Relaxed point defects in NbPdSi (Pnma)

Each is one defect in a periodic cell, named by the atoms that it adds and removes. Nearby atoms may have rearranged, and its site needn't be the most stable one. Unless it was free, the lattice is the bulk crystal's, which may come from another functional.

One interstitial H atom (HNb8Pd8Si8), relaxed in r2SCAN with the lattice free:
25
Lattice="6.4753 0 7.4624 0.0062 3.7587 -7.4677 -0.0125 0 14.9353" pbc="T T T"
Pd 2.207 2.759 0.472
Si 4.664 2.77 0.987
Nb 0.116 0.897 1.249
Nb 3.362 0.897 2.515
Si 1.438 2.782 2.769
Pd 5.473 2.779 3.263
Pd 0.925 0.897 4.218
Si 4.936 0.897 4.679
Nb 3.027 2.773 4.942
Nb 6.255 2.795 6.254
Si 1.706 0.897 6.504
H 6.3 0.897 6.869
Pd 4.124 0.897 6.984
Pd 2.201 2.793 7.94
Si 4.658 2.782 8.455
Nb 0.119 0.897 8.69
Nb 3.354 0.897 9.984
Si 1.432 2.77 10.237
Pd 5.466 2.773 10.731
Pd 0.907 0.897 11.693
Si 4.942 0.897 12.166
Nb 3.02 2.779 12.41
Nb 6.249 2.757 13.721
Si 1.79 0.897 13.936
Pd 4.169 0.897 14.461
